Relaxed structures from a DFT study of one H2O molecule in organosilicate glass (SiCOH) with one methyl group to three Si (modelled as Si30C10O55H30)

They can include metastable forms, forms that only their symmetry keeps from distorting, and reference structures, such as a clean host or a free molecule. Many lattices were held, and may come from another functional. Learned potentials proposed many of the starting structures, and made any amorphous part.

A cell of the film with one added H2O (10 C, 32 H, 56 O and 30 Si atoms), relaxed in r2SCAN+rVV10:
128
Lattice="11.9381 -0.1924 -0.2767 -0.1928 12.2302 -0.2485 -0.2786 -0.251 11.684" pbc="T T T"
Si 3.577 7.641 -0.204
C 9.122 9.733 -0.207
O 0.805 4.541 -0.084
O 3.041 9.164 -0.085
O 1.322 11.107 0.034
O 3.359 4.102 0.05
H 0.288 1.547 0.17
O 5.858 3.21 0.195
O 2.417 6.586 0.175
Si 7.41 10.2 0.245
Si 4.299 2.818 0.38
Si 2.18 5.045 0.647
O 7.906 4.775 0.717
H 9.753 9.775 0.683
O 10.505 5.111 0.813
O 4.834 7.378 0.758
O 7.365 11.633 1.038
C 0.673 1.434 1.187
H 1.582 2.036 1.269
O 6.8 9.088 1.266
Si 0.88 11.923 1.355
H 11.709 7.753 1.499
H 9.494 2.202 1.602
Si 9.203 4.653 1.685
O 11.554 10.928 1.734
H -0.056 1.845 1.891
Si 5.785 8.002 1.883
O 4.109 2.488 1.981
H 1.41 8.494 2.173
C 9.434 2.97 2.382
C 2.05 4.95 2.479
O 6.62 6.796 2.531
O 2.061 11.888 2.502
Si 6.822 -0.147 2.643
O 6.436 1.411 2.574
C 0.393 8.38 2.566
O 5.25 11.25 2.629
H 1.915 3.92 2.82
H 1.202 5.545 2.832
H 2.959 5.345 2.95
O 8.985 5.711 2.909
Si 11.655 9.786 2.896
H 8.599 2.705 3.037
H 10.353 2.925 2.977
O 4.855 8.675 3.031
Si 5.219 2.314 3.134
H 0.441 7.671 3.401
O 10.145 9.596 3.442
O 5.865 3.74 3.554
Si 7.764 6.5 3.621
Si 4.831 10.126 3.728
O 7.588 11.828 3.681
Si 2.08 11.396 4.053
O 8.31 7.873 4.246
O 3.36 10.43 4.292
O 0.704 10.592 4.341
O 4.569 1.669 4.469
Si 9.386 8.974 4.715
O 7.096 5.652 4.83
O 5.943 10.175 4.919
Si 6.251 4.297 5.024
Si 7.299 11.069 5.083
H 10.156 5.204 5.222
O 2.409 0.434 5.314
O 8.569 10.156 5.455
O 10.473 8.331 5.701
Si 3.708 1.274 5.781
O 7.195 3.187 5.78
O 4.86 4.572 5.829
C 10.111 5.525 6.268
O 7.251 -0.102 6.523
H 9.059 5.645 6.547
O 0.691 7.069 6.456
O 3.259 2.609 6.595
Si 11.035 7.083 6.556
O 4.616 0.342 6.744
Si 3.719 4.134 6.904
H 10.527 4.719 6.884
O 2.389 5.059 6.874
H 7.434 8.999 7.285
Si 7.389 3.043 7.393
Si 1.856 6.496 7.424
Si 6.046 0.363 7.504
O 3.144 7.489 7.462
O 6.356 1.897 7.922
O 6.979 4.506 7.945
O 8.861 2.719 7.978
O 10.945 7.522 8.128
O 5.582 6.658 8.256
C 7.636 9.345 8.303
H 2.208 9.763 8.34
H 8.5 10.013 8.266
O 4.383 4.288 8.386
Si 4.338 7.662 8.548
O 4.837 9.182 8.547
O 5.81 11.616 8.534
H 1.487 2.375 8.656
Si 5.739 5.127 8.761
O 1.19 6.402 8.919
H 7.916 8.46 8.884
H 1.269 11.161 8.879
Si 6.112 10.084 9.018
C 2.081 10.477 9.158
H 2.996 11.067 9.233
O 0.824 2.263 9.35
H 8.887 0.138 9.495
H 10.605 0.604 9.506
Si 9.124 2.544 9.601
Si -0.032 7.252 9.626
C 9.624 0.815 9.943
H 3.914 1.359 9.968
H 0.968 2.992 9.974
O 3.765 7.16 9.963
O 10.201 3.643 10.11
O 7.709 2.88 10.35
O 6.079 5.004 10.329
O 11.074 6.117 10.356
O 0.458 8.552 10.438
O 6.149 10.085 10.64
Si 1.593 9.691 10.747
H 9.287 10.153 10.734
H 9.658 0.607 11.018
H 2.569 0.87 10.998
C 3.63 1.129 11.002
Si 10.972 4.676 11.073
H 8.881 8.462 11.08
Si 6.756 3.837 11.241
H 4.212 0.256 11.32

A cell of the film with one added H2O (10 C, 32 H, 56 O and 30 Si atoms), relaxed in r2SCAN+rVV10:
128
Lattice="11.9381 -0.1924 -0.2767 -0.1928 12.2302 -0.2485 -0.2786 -0.251 11.684" pbc="T T T"
Si 3.549 7.659 -0.206
C 9.127 9.71 -0.21
O 3.002 9.179 -0.104
O 5.82 3.075 -0.006
O 1.284 11.119 0.002
O 3.38 4.147 0.07
O 0.785 4.545 0.118
O 2.394 6.602 0.176
Si 7.425 10.206 0.25
H 0.135 1.561 0.304
Si 4.255 2.804 0.316
Si 2.206 5.071 0.709
O 10.337 5.065 0.692
H 9.757 9.721 0.682
O 7.741 4.667 0.826
O 4.801 7.411 0.768
O 7.412 11.628 1.063
C 0.622 1.414 1.271
H 1.52 2.036 1.29
O 6.797 9.092 1.257
Si 0.872 11.896 1.354
H 9.473 2.186 1.699
Si 9.123 4.627 1.679
O 11.571 10.872 1.742
O 4.154 2.467 1.923
H -0.175 7.882 1.897
Si 5.77 8.022 1.881
H -0.046 1.784 2.055
H 1.456 8.463 2.281
C 9.452 2.989 2.445
C 2.216 5.011 2.549
O 6.591 6.81 2.533
O 2.071 11.848 2.484
O 6.487 1.432 2.563
O 5.281 11.278 2.645
Si 6.859 -0.128 2.654
C 0.439 8.352 2.674
H 2.091 3.985 2.91
H 3.164 5.394 2.947
O 8.971 5.746 2.862
Si 11.678 9.77 2.935
H 10.416 3.001 2.965
H 1.406 5.62 2.96
O 4.859 8.706 3.037
Si 5.245 2.321 3.097
H 8.679 2.736 3.177
O 5.86 3.754 3.538
H 0.491 7.677 3.536
O 10.162 9.599 3.469
Si 7.754 6.515 3.6
Si 4.853 10.153 3.739
O 7.614 11.853 3.703
Si 2.102 11.412 4.05
O 8.291 7.894 4.233
O 3.381 10.453 4.308
O 4.581 1.66 4.417
O 0.712 10.63 4.377
Si 9.379 8.968 4.721
O 7.118 5.652 4.814
O 5.968 10.192 4.93
Si 6.248 4.313 5.007
Si 7.316 11.092 5.1
H 10.214 5.224 5.155
O 2.426 0.461 5.293
O 8.595 10.176 5.471
Si 3.731 1.304 5.748
O 10.453 8.324 5.717
O 7.175 3.194 5.776
O 4.868 4.624 5.81
C 10.152 5.509 6.211
H -0.157 11.37 6.383
O 7.277 -0.091 6.55
O 3.294 2.646 6.538
H 9.095 5.602 6.48
O 0.705 7.109 6.454
Si 11.044 7.073 6.554
H 10.33 11.103 6.579
O 4.646 0.381 6.715
H 10.573 4.69 6.805
O 2.394 5.089 6.844
O 11.204 11.422 6.844
Si 3.726 4.167 6.88
H 7.433 9.051 7.286
Si 7.397 3.069 7.386
Si 1.873 6.521 7.414
Si 6.056 0.391 7.51
O 3.169 7.503 7.458
O 6.385 1.917 7.943
O 6.989 4.531 7.94
O 8.88 2.754 7.95
O 10.929 7.481 8.13
O 5.602 6.687 8.283
C 7.625 9.375 8.311
H 2.181 9.68 8.332
H 8.497 10.034 8.306
O 4.39 4.32 8.362
O 5.79 11.641 8.536
Si 4.344 7.679 8.562
O 4.829 9.204 8.574
Si 5.746 5.145 8.76
H 1.124 11.017 8.78
O 1.21 6.424 8.906
H 7.888 8.475 8.877
Si 6.103 10.114 9.03
C 1.986 10.423 9.111
H 2.856 11.081 9.169
H 10.43 0.431 9.301
H 8.691 0.16 9.511
Si 9.167 2.529 9.564
Si -0.038 7.218 9.626
C 9.544 0.757 9.856
H 3.641 1.399 9.902
O 3.759 7.169 9.969
O 10.364 3.509 10.055
O 6.085 4.997 10.329
O 11.095 6.032 10.322
O 7.81 2.953 10.362
O 0.405 8.521 10.467
Si 1.535 9.679 10.726
O 6.161 10.128 10.652
H 9.309 10.129 10.742
H 9.683 0.544 10.921
C 3.426 1.156 10.95
H 2.36 0.935 11.027
Si 10.986 4.606 11.068
H 8.862 8.444 11.061
H 3.989 0.251 11.204
Si 6.731 3.795 11.221

A cell of the film with one added H2O (10 C, 32 H, 56 O and 30 Si atoms), relaxed in r2SCAN+rVV10:
128
Lattice="11.9381 -0.1924 -0.2767 -0.1928 12.2302 -0.2485 -0.2786 -0.251 11.684" pbc="T T T"
Si 3.52 7.602 -0.241
O 5.856 3.008 -0.095
O 2.982 9.122 -0.113
C 9.005 9.607 -0.139
O 3.417 4.119 -0.039
O 0.798 4.454 -0.014
O 2.341 6.539 0.026
O 1.32 11.1 -0.002
Si 4.285 2.772 0.221
Si 7.283 10.124 0.217
H 0.329 1.629 0.422
Si 2.205 5.009 0.583
O 10.384 4.991 0.641
O 7.816 4.509 0.786
O 4.667 7.291 0.839
H 9.568 9.562 0.798
H 8.993 0.163 1.02
O 9.929 0.418 1.022
O 7.224 11.556 1.024
O 6.604 9.042 1.208
H 10.189 11.944 1.268
C 0.831 1.412 1.367
H 1.781 1.949 1.401
Si 0.966 11.861 1.379
Si 9.183 4.603 1.666
O 11.617 10.862 1.741
O 4.166 2.449 1.829
H -0.137 7.888 1.805
Si 5.656 7.95 1.906
H 9.737 2.221 2.037
H 0.199 1.802 2.171
H 1.488 8.444 2.252
C 2.209 4.976 2.424
Si 6.564 12.035 2.419
O 6.548 6.779 2.523
O 2.144 11.703 2.516
O 6.444 1.373 2.574
C 9.569 3.113 2.649
C 0.46 8.325 2.613
O 8.977 5.833 2.73
O 5.191 11.223 2.718
H 2.08 3.956 2.798
H 3.154 5.365 2.821
H 1.395 5.59 2.82
Si 11.698 9.726 2.92
Si 5.211 2.309 3.043
O 4.79 8.639 3.091
H 10.476 3.299 3.237
H 8.76 2.891 3.354
O 10.167 9.55 3.41
O 5.833 3.741 3.472
Si 7.759 6.508 3.544
H 0.486 7.618 3.451
O 7.587 11.749 3.645
Si 4.817 10.076 3.814
Si 2.103 11.33 4.103
O 8.281 7.879 4.203
O 4.498 1.682 4.351
O 3.367 10.373 4.438
O 0.706 10.557 4.383
O 7.163 5.594 4.744
Si 9.396 8.935 4.684
Si 6.25 4.284 4.939
O 5.981 10.112 4.954
H 10.244 5.191 5.089
Si 7.33 11.025 5.074
O 2.412 0.423 5.291
O 8.617 10.135 5.437
Si 3.718 1.285 5.708
O 7.16 3.143 5.69
O 10.479 8.27 5.657
O 4.881 4.599 5.768
C 10.188 5.461 6.149
H 9.132 5.548 6.424
O 0.737 7.071 6.423
O 7.297 -0.118 6.49
O 3.31 2.615 6.535
Si 11.07 7.027 6.504
O 4.674 0.358 6.63
H 10.612 4.634 6.73
O 2.414 5.047 6.835
Si 3.755 4.138 6.858
Si 7.409 3.037 7.296
H 7.509 9.019 7.27
Si 6.073 0.369 7.442
Si 1.898 6.485 7.392
O 3.206 7.448 7.44
O 8.9 2.736 7.83
O 7.018 4.503 7.849
O 6.399 1.894 7.877
O 10.942 7.434 8.081
O 4.434 4.297 8.333
O 5.653 6.652 8.271
C 7.67 9.371 8.291
H 2.204 9.666 8.32
H 8.53 10.046 8.285
Si 4.391 7.644 8.527
O 4.866 9.17 8.458
O 5.798 11.619 8.469
Si 5.805 5.104 8.722
H 1.237 11.064 8.788
O 1.237 6.417 8.886
H 7.935 8.489 8.883
H 10.642 0.581 8.981
Si 6.114 10.091 8.952
C 2.052 10.405 9.111
H 8.959 0.099 9.213
H 2.959 11.009 9.181
Si 9.221 2.493 9.437
C 9.753 0.751 9.598
Si -0.025 7.204 9.59
H 3.656 1.351 9.817
O 10.352 3.548 9.924
O 3.843 7.184 9.966
O 7.857 2.822 10.277
O 6.194 4.924 10.278
O 11.122 6.033 10.311
O 0.395 8.536 10.402
H 9.961 0.468 10.634
O 6.098 10.078 10.576
Si 1.547 9.657 10.712
C 3.439 1.123 10.867
H 9.257 10.032 10.869
H 2.371 0.916 10.953
Si 11 4.572 10.992
H 3.994 0.214 11.13
H 8.737 8.35 11.109
Si 6.809 3.689 11.156

A cell of the film with one added H2O (10 C, 32 H, 56 O and 30 Si atoms), relaxed in r2SCAN+rVV10:
128
Lattice="11.9381 -0.1924 -0.2767 -0.1928 12.2302 -0.2485 -0.2786 -0.251 11.684" pbc="T T T"
C 9.098 9.771 -0.214
Si 3.569 7.663 -0.131
O 3.04 9.189 0.027
O 1.267 11.115 0.042
O 5.813 3.146 0.147
O 3.349 4.146 0.146
O 0.765 4.581 0.159
H 0.15 1.567 0.323
O 2.406 6.615 0.251
Si 7.392 10.207 0.287
Si 4.249 2.826 0.419
H 9.784 9.911 0.624
Si 2.184 5.085 0.775
O 10.342 5.145 0.767
O 4.845 7.38 0.801
O 7.741 4.789 0.861
O 7.369 11.636 1.088
C 0.612 1.416 1.301
H 1.513 2.033 1.345
O 6.808 9.089 1.314
Si 0.853 11.898 1.398
H 9.437 2.233 1.637
H 11.674 7.698 1.622
Si 9.113 4.681 1.725
O 11.544 10.875 1.772
Si 5.779 8.018 1.936
O 4.116 2.487 2.023
H -0.073 1.787 2.068
H 1.384 8.434 2.272
C 9.41 3.004 2.415
O 2.053 11.852 2.522
O 6.454 1.431 2.6
C 2.168 5.012 2.614
O 6.599 6.829 2.626
Si 6.826 -0.129 2.688
C 0.368 8.339 2.673
O 5.249 11.276 2.673
H 10.364 2.981 2.953
H 2.008 3.987 2.964
H 3.122 5.361 3.026
H 1.372 5.642 3.022
O 8.97 5.744 2.956
Si 11.646 9.764 2.965
H 8.62 2.729 3.12
O 4.831 8.706 3.058
Si 5.231 2.32 3.172
H 0.414 7.653 3.527
O 10.136 9.602 3.517
O 5.868 3.747 3.604
Si 7.756 6.521 3.695
O 7.582 11.854 3.735
Si 4.826 10.15 3.769
Si 2.074 11.401 4.088
O 8.311 7.881 4.34
O 3.359 10.448 4.345
O 0.701 10.597 4.388
O 4.593 1.65 4.5
Si 9.372 9 4.795
O 7.108 5.65 4.895
O 5.94 10.189 4.957
Si 6.248 4.304 5.077
Si 7.285 11.097 5.137
O 2.404 0.457 5.321
H 10.132 5.223 5.301
O 8.554 10.188 5.517
Si 3.704 1.287 5.804
O 7.178 3.191 5.849
O 10.458 8.376 5.8
O 4.86 4.6 5.87
C 10.093 5.556 6.343
O 0.68 7.089 6.485
O 7.222 -0.079 6.577
O 3.257 2.633 6.584
H 9.042 5.688 6.622
Si 11.035 7.104 6.608
O 4.594 0.367 6.797
Si 3.703 4.148 6.924
O 2.381 5.082 6.861
H 10.503 4.753 6.966
H 7.384 9.022 7.33
Si 1.855 6.504 7.438
Si 7.37 3.06 7.463
O 3.132 7.505 7.498
Si 6.02 0.383 7.564
O 6.347 1.91 8.001
O 8.847 2.751 8.045
O 6.951 4.52 8.016
O 10.979 7.559 8.187
O 5.551 6.674 8.324
C 7.602 9.367 8.345
H 10.806 9.578 8.255
H 8.465 10.037 8.305
O 4.346 4.306 8.415
H 2.287 9.76 8.412
Si 4.31 7.684 8.6
O 4.815 9.199 8.586
O 10.782 10.478 8.62
O 5.778 11.634 8.592
Si 5.697 5.138 8.814
O 1.195 6.382 8.932
H 7.884 8.479 8.922
H 1.348 11.154 8.93
Si 6.086 10.1 9.069
C 2.153 10.473 9.229
H 3.075 11.049 9.325
H 10.406 0.482 9.521
H 10.936 10.338 9.565
H 8.678 0.202 9.684
Si 9.123 2.577 9.667
Si 0.006 7.232 9.674
C 9.506 0.828 10.036
H 3.693 1.406 10
O 3.713 7.215 10.017
O 10.308 3.59 10.122
O 7.756 3.008 10.44
O 6.012 5.024 10.39
O 11.1 6.094 10.382
O 0.503 8.536 10.481
H 9.152 10.163 10.649
O 6.112 10.092 10.695
Si 1.622 9.695 10.803
C 3.483 1.161 11.048
H 9.615 0.657 11.112
H 2.426 0.898 11.123
Si 10.968 4.667 11.131
H 8.885 8.479 11.133
H 4.081 0.279 11.309
Si 6.695 3.865 11.305

A cell of the film with one added H2O (10 C, 32 H, 56 O and 30 Si atoms), relaxed in r2SCAN+rVV10:
128
Lattice="12.0068 0.1741 -0.2064 0.1736 11.9403 -0.0098 -0.2065 -0.0116 12.2432" pbc="T T T"
H 2.79 0.494 0.046
O 8.918 1.99 -0.025
C 11.19 0.277 0.07
H 2.742 9.366 0.097
O 6.742 3.477 0.241
O 8.794 8.699 0.153
O 8.668 11.326 0.219
H 11.86 1.101 0.331
O 6.474 9.96 0.338
Si 8.337 3.431 0.433
Si 3.093 4.947 0.508
H 11.751 11.297 0.511
Si 9.481 0.613 0.63
Si 8.019 9.973 0.804
Si 5.026 9.513 0.919
H 11.108 6.686 1.014
O 3.529 6.252 1.341
H 10.037 7.727 1.348
O 2.456 3.875 1.541
O 5.299 8.115 1.707
O 10.739 7.192 1.752
O 8.702 3.72 1.964
O 4.571 10.604 2.046
O 9.402 0.749 2.253
H 1.632 0.928 2.296
O 4.37 2.26 2.307
Si 4.528 6.898 2.42
O 8.205 9.856 2.409
O 6.809 1.232 2.735
Si 2.939 2.935 2.767
O 5.639 5.823 2.9
H 11.627 8.986 2.974
C 1.672 1.653 3.116
H 0.673 2.082 3.237
Si 8.298 1.024 3.396
Si 5.378 1.606 3.393
H 11.313 4.086 3.403
Si 8.891 3.851 3.569
H 10.524 5.643 3.597
H 0.548 10.289 3.556
Si 4.792 10.707 3.647
O 3.678 7.424 3.688
C 11.795 9.766 3.725
C 10.512 4.603 3.943
Si 7.816 10.177 3.949
H 10.865 10.327 3.86
O 4.636 0.322 4.04
H 1.92 1.11 4.034
O 3.28 3.817 4.118
O 6.207 10.054 4.099
O 8.721 2.346 4.205
O 7.665 4.7 4.175
Si 6.404 5.659 4.322
O 8.362 11.657 4.341
O 3.592 9.967 4.425
O 5.56 2.629 4.634
O 6.943 7.082 4.82
H 11.077 2.117 4.908
Si 3.372 8.429 4.915
H 10.747 4.582 5.009
O 8.489 9.151 4.994
H 11.79 0.503 5.064
Si 4.487 3.708 5.213
O 5.311 5.088 5.388
O 1.856 8.257 5.394
Si 0.349 8.85 5.508
C 11.215 1.274 5.584
O 11.444 7.751 5.749
H 10.23 0.86 5.815
Si 7.831 7.936 5.85
O 4.372 8.121 6.131
O 9.019 7.085 6.53
O 3.921 3.266 6.654
O 0.318 9.987 6.69
Si 10.589 7.054 6.913
O 1.549 2.205 6.954
O 6.847 8.473 7.005
O 3.679 0.643 7.081
O 11.023 5.5 7.13
Si 0.082 1.592 7.313
Si 3.088 2.125 7.427
Si 5.273 8.649 7.371
O 5.058 10.255 7.582
O 11.297 2.94 7.928
O 2.511 10.518 8.064
Si 0.898 10.624 8.054
Si 3.936 11.295 8.061
O 0.28 0.241 8.24
O 10.824 7.876 8.293
Si 11.166 4.477 8.388
H 4.877 6.602 8.596
H 8.229 9.32 8.674
C 4.791 7.665 8.841
O 3.202 2.336 9.031
H 5.269 4.337 9.028
H 3.741 7.862 9.089
O 9.855 4.672 9.339
O 0.345 9.757 9.308
H 6.883 3.728 9.411
O 0.459 4.753 9.476
Si 11.645 8.547 9.521
O 4.265 11.856 9.552
H 5.402 7.861 9.726
C 8.023 9.533 9.724
C 6.039 4.305 9.806
H 6.944 9.461 9.88
H 8.307 10.571 9.927
H 6.39 5.325 9.993
Si 3.645 1.333 10.26
O 0.74 7.296 10.25
O 8.832 6.852 10.516
Si 9.63 5.462 10.743
O 10.585 8.838 10.703
Si 0.544 5.759 10.75
Si 9 8.448 10.826
H 1.437 0.507 10.933
O 4.915 1.988 11.019
H 3.574 10.148 11.138
H 11.185 12.08 11.215
Si 5.392 3.515 11.335
O 11.122 5.808 11.338
H 3.624 8.39 11.345
C 2.249 1.057 11.418
O 1.743 5.36 11.708
H 1.846 2.01 11.778
O 8.82 4.555 11.765
O 4.123 4.338 11.93
C 3.527 9.341 11.874

A cell of the film with one added H2O (10 C, 32 H, 56 O and 30 Si atoms), relaxed in r2SCAN+rVV10:
128
Lattice="12.0068 0.1741 -0.2064 0.1736 11.9403 -0.0098 -0.2065 -0.0116 12.2432" pbc="T T T"
C 11.183 0.282 0.026
O 8.875 1.98 -0.021
H 2.789 0.531 0.069
O 8.79 8.685 0.147
H 2.749 9.406 0.104
O 6.728 3.503 0.211
O 8.675 11.317 0.231
H 11.826 1.136 0.251
Si 8.322 3.43 0.421
O 6.483 9.959 0.357
H 11.375 4.325 0.498
Si 3.098 4.952 0.504
H 11.764 11.319 0.483
Si 9.487 0.616 0.617
Si 8.037 9.957 0.809
O 11.697 3.499 0.89
Si 5.036 9.518 0.931
H 0.639 3.488 1.23
O 3.532 6.245 1.353
O 2.478 3.861 1.544
O 5.296 8.115 1.716
O 8.646 3.744 1.958
O 4.579 10.604 2.064
O 9.426 0.746 2.245
H 1.617 0.946 2.294
O 4.399 2.257 2.313
Si 4.53 6.899 2.432
O 8.217 9.847 2.418
O 6.829 1.227 2.743
Si 2.97 2.921 2.781
O 5.639 5.824 2.917
H 11.626 8.984 2.969
C 1.69 1.653 3.127
H 0.701 2.095 3.275
H 11.274 4.155 3.307
Si 8.327 1.019 3.388
Si 5.404 1.603 3.405
H 0.551 10.273 3.548
Si 8.879 3.854 3.556
H 10.469 5.69 3.636
O 3.674 7.427 3.696
C 11.8 9.755 3.727
Si 4.809 10.709 3.662
C 10.496 4.629 3.913
H 10.872 10.319 3.859
H 1.955 1.091 4.03
Si 7.834 10.178 3.953
O 4.654 0.325 4.053
O 3.302 3.817 4.12
O 6.225 10.059 4.113
O 8.744 2.347 4.192
O 7.66 4.691 4.197
Si 6.408 5.661 4.338
O 8.392 11.656 4.34
O 3.61 9.97 4.444
O 5.579 2.632 4.643
O 6.954 7.084 4.826
H 11.08 2.114 4.901
Si 3.385 8.431 4.928
H 10.767 4.569 4.969
O 8.504 9.15 5.002
H 11.799 0.504 5.056
Si 4.503 3.706 5.224
O 5.317 5.091 5.406
O 1.866 8.263 5.405
Si 0.356 8.845 5.518
C 11.22 1.272 5.577
O 11.45 7.741 5.739
H 10.236 0.854 5.806
Si 7.841 7.939 5.858
O 4.383 8.115 6.143
O 9.03 7.083 6.534
O 3.927 3.264 6.659
O 0.312 9.985 6.691
O 1.55 2.204 6.941
Si 10.601 7.045 6.913
O 6.858 8.473 7.014
O 3.681 0.644 7.08
O 11.037 5.492 7.121
Si 0.085 1.589 7.308
Si 3.086 2.123 7.426
Si 5.285 8.653 7.381
O 5.066 10.259 7.582
O 11.301 2.936 7.925
O 2.515 10.513 8.05
Si 0.902 10.621 8.054
Si 3.938 11.294 8.059
O 0.287 0.238 8.235
O 10.85 7.868 8.287
Si 11.167 4.473 8.385
H 4.862 6.614 8.613
H 8.267 9.349 8.672
C 4.798 7.679 8.857
O 3.184 2.334 9.03
H 5.249 4.33 8.993
H 3.754 7.896 9.112
O 9.843 4.675 9.317
O 0.359 9.75 9.308
H 6.861 3.714 9.377
O 0.456 4.751 9.48
Si 11.655 8.542 9.525
O 4.255 11.857 9.552
H 5.42 7.867 9.735
C 8.045 9.547 9.721
C 6.02 4.298 9.77
H 6.963 9.473 9.859
H 8.322 10.583 9.943
H 6.378 5.316 9.952
Si 3.626 1.331 10.26
O 0.749 7.29 10.261
O 8.815 6.857 10.485
Si 9.606 5.468 10.718
O 10.589 8.828 10.698
Si 0.528 5.756 10.756
Si 9.001 8.447 10.831
H 1.444 0.443 10.952
O 4.89 1.997 11.019
H 3.6 10.154 11.142
H 11.152 12.054 11.175
Si 5.38 3.523 11.309
O 11.096 5.808 11.322
C 2.232 1.045 11.416
H 3.617 8.397 11.369
H 1.781 1.992 11.732
O 1.703 5.347 11.748
O 8.82 4.553 11.755
O 4.111 4.356 11.9
C 3.536 9.356 11.887

A cell of the film with one added H2O (10 C, 32 H, 56 O and 30 Si atoms), relaxed in r2SCAN+rVV10:
128
Lattice="12.0068 0.1741 -0.2064 0.1736 11.9403 -0.0098 -0.2065 -0.0116 12.2432" pbc="T T T"
H 2.744 0.533 0.011
O 9.009 1.941 0.005
H 2.779 9.473 0.022
C 11.27 0.217 0.181
O 6.813 3.414 0.207
O 8.826 8.667 0.197
O 8.734 11.291 0.268
H 11.922 1.072 0.382
Si 8.403 3.379 0.429
O 6.52 9.962 0.367
Si 3.131 4.958 0.48
H 0.136 8.235 0.469
Si 9.548 0.57 0.691
H 11.85 11.281 0.689
Si 8.063 9.942 0.844
Si 5.042 9.559 0.903
H 1.412 7.565 1.04
O 0.845 8.346 1.121
O 3.455 6.289 1.336
O 2.483 3.867 1.485
O 5.248 8.145 1.686
O 8.727 3.691 1.967
O 4.594 10.647 2.037
O 9.426 0.738 2.311
H 1.662 0.895 2.272
O 4.383 2.25 2.278
Si 4.479 6.936 2.404
O 8.214 9.848 2.454
O 6.819 1.23 2.732
Si 2.948 2.926 2.719
O 5.595 5.862 2.878
H 11.572 9.09 2.976
C 1.673 1.651 3.064
H 0.669 2.08 3.137
Si 8.295 1.022 3.423
Si 5.386 1.613 3.379
H 11.281 4.151 3.418
Si 8.86 3.848 3.572
H 0.448 10.378 3.606
Si 4.785 10.729 3.641
H 10.45 5.686 3.672
O 3.629 7.451 3.674
C 11.715 9.831 3.769
H 10.778 10.368 3.937
O 4.641 0.341 4.047
H 1.892 1.143 4.01
C 10.466 4.631 3.971
Si 7.797 10.181 3.981
O 3.269 3.813 4.071
O 7.616 4.706 4.122
O 6.187 10.056 4.111
O 8.702 2.354 4.231
Si 6.368 5.68 4.295
O 3.568 9.996 4.401
O 8.335 11.665 4.377
O 5.561 2.655 4.605
O 6.934 7.085 4.812
H 11.084 2.081 4.875
Si 3.332 8.463 4.896
H 11.818 0.479 5.044
H 10.703 4.591 5.036
O 8.459 9.163 5.042
Si 4.469 3.716 5.176
O 5.277 5.106 5.361
O 1.814 8.297 5.371
Si 0.308 8.883 5.52
C 11.226 1.243 5.556
H 10.245 0.814 5.779
O 11.409 7.776 5.756
Si 7.798 7.932 5.87
O 4.329 8.147 6.113
O 8.992 7.084 6.548
O 3.903 3.261 6.611
O 0.3 9.996 6.72
O 1.539 2.192 6.938
Si 10.565 7.069 6.924
O 6.801 8.443 7.023
O 3.671 0.639 7.073
O 11.018 5.519 7.122
Si 0.071 1.582 7.292
Si 3.082 2.125 7.402
Si 5.225 8.64 7.371
O 5.034 10.246 7.603
O 11.272 2.943 7.87
O 2.494 10.538 8.095
Si 0.881 10.635 8.081
Si 3.926 11.304 8.071
O 0.257 0.252 8.251
O 10.799 7.889 8.307
Si 11.17 4.472 8.359
H 4.768 6.579 8.548
H 8.314 9.263 8.708
C 4.721 7.638 8.821
O 3.209 2.364 9.001
H 5.303 4.352 9.029
H 3.683 7.864 9.091
O 9.877 4.661 9.331
O 0.327 9.761 9.331
H 6.913 3.722 9.397
O 0.491 4.717 9.421
Si 11.661 8.529 9.525
O 4.269 11.892 9.548
H 5.353 7.791 9.701
C 6.08 4.31 9.8
C 8.079 9.472 9.753
H 7.001 9.354 9.885
H 6.446 5.326 9.981
H 8.314 10.521 9.96
Si 3.633 1.37 10.243
O 0.777 7.267 10.184
O 8.868 6.813 10.56
Si 0.59 5.727 10.691
Si 9.687 5.432 10.753
O 10.646 8.769 10.767
H 1.414 0.548 10.881
Si 9.042 8.402 10.886
O 4.888 2.028 11.019
H 3.671 10.239 11.096
Si 5.44 3.527 11.335
O 11.19 5.779 11.303
H 3.672 8.48 11.295
H 11.274 11.942 11.338
C 2.219 1.098 11.378
O 1.818 5.344 11.627
H 1.809 2.051 11.732
O 8.903 4.5 11.774
C 3.578 9.431 11.826
O 4.231 4.406 11.979
